Relaxed point defects in TlI (Cmcm)

Each is one defect in a periodic cell, named by the atoms that it adds and removes. Nearby atoms may have rearranged, and its site needn't be the most stable one. Unless it was free, the lattice is the bulk crystal's, which may come from another functional.

Te in place of one I atom (I23TeTl24, charge -1), relaxed in r2SCAN+rVV10:
48
Lattice="0 12.8436 0 13.7939 0 0 6.897 6.4218 -10.3492" pbc="T T T"
Te 6.895 8.119 -9.092
I 11.531 8.196 -9.085
I 16.052 8.192 -9.095
I 9.228 14.637 -9.09
I 13.793 14.597 -9.088
I 18.359 14.633 -9.097
Tl 6.902 11.23 -9.049
Tl 11.502 11.511 -9.033
Tl 16.096 11.506 -9.039
Tl 13.8 17.929 -9.033
Tl 9.143 17.995 -9.039
Tl 18.458 17.993 -9.03
Tl 4.736 7.798 -6.638
Tl 9.057 7.791 -6.637
Tl 6.902 14.083 -6.585
Tl 13.794 7.775 -6.459
Tl 11.477 14.196 -6.483
Tl 16.111 14.192 -6.488
I 6.904 4.6 -6.45
I 11.505 4.667 -6.442
I 16.089 4.664 -6.444
I 4.575 11.102 -6.415
I 9.23 11.101 -6.416
I 13.802 11.096 -6.434
Tl 4.601 5.118 -3.912
Tl 9.194 5.1 -3.905
Tl 13.804 5.098 -3.87
I 6.898 8.197 -3.927
I 11.501 8.199 -3.889
I 16.082 8.206 -3.884
Tl 6.903 11.521 -3.855
I 4.609 14.623 -3.948
I 9.188 14.614 -3.935
I 13.793 14.622 -3.916
Tl 11.495 11.535 -3.814
Tl 16.12 11.553 -3.809
Tl 6.887 1.355 -1.356
I 2.34 4.668 -1.302
I 6.898 4.674 -1.277
I 11.466 4.666 -1.304
Tl 13.791 7.667 -1.251
Tl 4.58 7.768 -1.335
Tl 9.209 7.77 -1.334
I 13.797 11.017 -1.266
I 4.621 11.082 -1.27
I 9.189 11.084 -1.27
Tl 2.147 1.36 -1.189
Tl 11.641 1.353 -1.19

Te in place of one I atom (I23TeTl24, charge +1), relaxed in r2SCAN+rVV10:
48
Lattice="0 12.8436 0 13.7939 0 0 6.897 6.4218 -10.3492" pbc="T T T"
Te 6.87 7.448 -9.591
I 18.425 14.532 -9.146
I 9.15 14.57 -9.128
I 13.786 14.633 -9.084
Tl 13.795 17.951 -9.055
I 11.505 8.188 -9.039
I 16.076 8.173 -9.049
Tl 11.539 11.514 -9.01
Tl 16.058 11.505 -9.013
Tl 6.891 11.711 -8.976
Tl 18.149 17.83 -8.852
Tl 9.463 17.87 -8.83
Tl 13.791 7.781 -6.459
I 4.625 11.003 -6.482
I 9.17 11.006 -6.482
Tl 6.882 14.192 -6.497
Tl 11.497 14.184 -6.526
Tl 16.054 14.202 -6.527
I 6.909 4.621 -6.431
Tl 4.547 7.702 -6.448
Tl 9.255 7.697 -6.425
I 13.799 11.101 -6.408
I 11.594 4.634 -6.326
I 16.02 4.658 -6.336
Tl 11.366 11.6 -3.958
I 4.649 14.592 -4.01
I 9.105 14.622 -4.017
I 6.89 8.164 -3.937
I 11.493 8.266 -3.889
I 16.099 8.268 -3.898
Tl 6.897 11.48 -3.859
Tl 16.216 11.594 -3.949
I 13.79 14.588 -3.908
Tl 13.809 5.016 -3.837
Tl 4.656 5.063 -3.837
Tl 9.17 5.085 -3.828
Tl 2.497 1.502 -1.391
Tl 11.277 1.462 -1.414
Tl 13.798 7.555 -1.423
Tl 6.892 1.329 -1.313
I 6.902 4.639 -1.256
Tl 4.617 7.781 -1.324
Tl 9.165 7.775 -1.326
I 4.589 11.106 -1.282
I 9.206 11.094 -1.286
I 11.52 4.719 -1.228
I 2.291 4.754 -1.219
I 13.816 11.628 -0.868

Te in place of one I atom (I23TeTl24, charge +3), relaxed in r2SCAN+rVV10:
48
Lattice="0 12.8436 0 13.7939 0 0 6.897 6.4218 -10.3492" pbc="T T T"
I 11.391 8.128 -9.084
I 16.181 8.161 -9.096
Tl 16.082 11.495 -9.056
I 9.25 14.633 -9.081
I 13.794 14.706 -9.087
I 18.336 14.684 -9.114
Tl 17.778 17.838 -9.053
Tl 11.516 11.453 -9.044
Tl 6.901 11.852 -9.009
Tl 9.832 17.729 -9.038
Tl 13.811 18.046 -9.037
Te 6.938 18.189 -9.046
I 11.466 4.666 -6.494
I 16.125 4.715 -6.477
Tl 13.79 7.821 -6.48
I 13.815 11.106 -6.453
I 4.702 11.225 -6.513
I 9.114 11.158 -6.509
Tl 11.547 14.106 -6.527
Tl 16.044 14.17 -6.544
Tl 6.844 14.489 -6.456
Tl 4.537 7.925 -6.334
Tl 9.235 7.868 -6.32
I 6.851 5.011 -6.115
Tl 16.214 11.552 -4.063
Tl 11.389 11.541 -4.043
Tl 6.917 11.664 -3.959
I 13.794 14.687 -3.994
I 11.51 8.234 -3.89
I 16.079 8.238 -3.885
I 4.56 14.681 -3.887
I 9.201 14.682 -3.916
Tl 13.796 5.104 -3.779
I 6.891 8.39 -3.803
Tl 4.42 5.134 -3.659
Tl 9.361 5.125 -3.677
I 13.847 11.215 -1.569
Tl 11.444 1.372 -1.471
Tl 2.317 1.398 -1.423
Tl 6.885 1.427 -1.312
I 6.899 4.707 -1.288
Tl 4.672 7.748 -1.292
Tl 9.129 7.745 -1.297
Tl 13.791 7.812 -1.328
I 9.209 11.127 -1.269
I 2.196 4.685 -1.183
I 11.587 4.652 -1.186
I 4.567 11.138 -1.234

Te in place of one I atom (I23TeTl24, atomic moments summing to 0.6 μB), relaxed in r2SCAN+rVV10:
48
Lattice="0 12.8436 0 13.7939 0 0 6.897 6.4218 -10.3492" pbc="T T T"
Te 6.906 8.028 -9.146
I 11.48 8.19 -9.106
I 16.103 8.193 -9.089
Tl 6.905 11.241 -9.082
I 9.191 14.589 -9.086
I 13.792 14.616 -9.097
I 18.397 14.583 -9.107
Tl 11.518 11.535 -9.016
Tl 16.086 11.539 -9.029
Tl 9.17 17.911 -8.999
Tl 13.797 17.932 -9.036
Tl 18.421 17.912 -9.02
Tl 4.665 7.826 -6.602
Tl 9.155 7.805 -6.584
Tl 13.792 7.79 -6.494
Tl 6.89 14.079 -6.548
Tl 11.488 14.206 -6.48
Tl 16.094 14.208 -6.492
I 6.889 4.585 -6.412
I 11.512 4.672 -6.431
I 16.1 4.674 -6.444
I 4.6 11.108 -6.435
I 9.211 11.099 -6.42
I 13.801 11.099 -6.439
I 16.144 8.184 -3.981
Tl 4.614 5.091 -3.885
Tl 9.186 5.089 -3.891
Tl 13.809 5.107 -3.886
I 6.886 8.181 -3.943
I 11.477 8.187 -3.948
I 4.56 14.582 -3.875
I 9.201 14.594 -3.907
I 13.803 14.619 -3.896
Tl 6.896 11.504 -3.828
Tl 11.503 11.528 -3.826
Tl 16.101 11.535 -3.832
Tl 6.899 1.359 -1.335
Tl 11.537 1.411 -1.253
I 2.314 4.692 -1.268
I 6.901 4.672 -1.263
I 11.495 4.689 -1.283
Tl 13.789 7.726 -1.293
Tl 4.594 7.793 -1.332
Tl 9.195 7.789 -1.344
I 4.578 11.105 -1.254
I 9.209 11.098 -1.264
I 13.815 11.054 -1.264
Tl 2.225 1.447 -1.225

Te in place of one I atom (I23TeTl24, charge +2, atomic moments summing to 0.7 μB), relaxed in r2SCAN+rVV10:
48
Lattice="0 12.8436 0 13.7939 0 0 6.897 6.4218 -10.3492" pbc="T T T"
I 11.465 8.175 -9.074
I 16.12 8.189 -9.084
Tl 16.076 11.527 -9.054
I 9.241 14.596 -9.08
I 18.34 14.621 -9.114
I 13.792 14.714 -9.084
Te 6.906 18.244 -9.064
Tl 11.521 11.515 -9.048
Tl 6.895 11.852 -9.01
Tl 9.937 17.786 -9.023
Tl 17.66 17.824 -9.036
Tl 13.798 18.016 -9.047
I 9.143 11.089 -6.555
Tl 13.792 7.806 -6.467
I 4.658 11.148 -6.548
I 13.803 11.11 -6.46
Tl 11.541 14.171 -6.498
Tl 16.039 14.209 -6.511
Tl 6.864 14.476 -6.476
Tl 4.521 7.847 -6.368
Tl 9.26 7.794 -6.354
I 11.587 4.677 -6.3
I 16.026 4.71 -6.307
I 6.856 4.961 -6.118
Tl 11.376 11.568 -4.072
Tl 16.208 11.585 -4.08
Tl 6.906 11.664 -4.016
I 11.509 8.263 -3.881
I 16.088 8.268 -3.88
I 6.89 8.356 -3.866
I 4.572 14.701 -3.904
I 9.202 14.699 -3.921
I 13.801 14.668 -3.925
Tl 13.798 5.124 -3.721
Tl 9.37 5.152 -3.669
Tl 4.432 5.16 -3.645
I 13.823 11.212 -1.579
Tl 11.417 1.331 -1.429
Tl 2.366 1.357 -1.394
I 4.655 11.146 -1.418
I 9.127 11.119 -1.423
Tl 6.893 1.417 -1.324
I 6.899 4.709 -1.285
Tl 4.667 7.807 -1.311
Tl 9.128 7.78 -1.321
Tl 13.802 7.83 -1.321
I 2.224 4.645 -1.151
I 11.564 4.617 -1.159
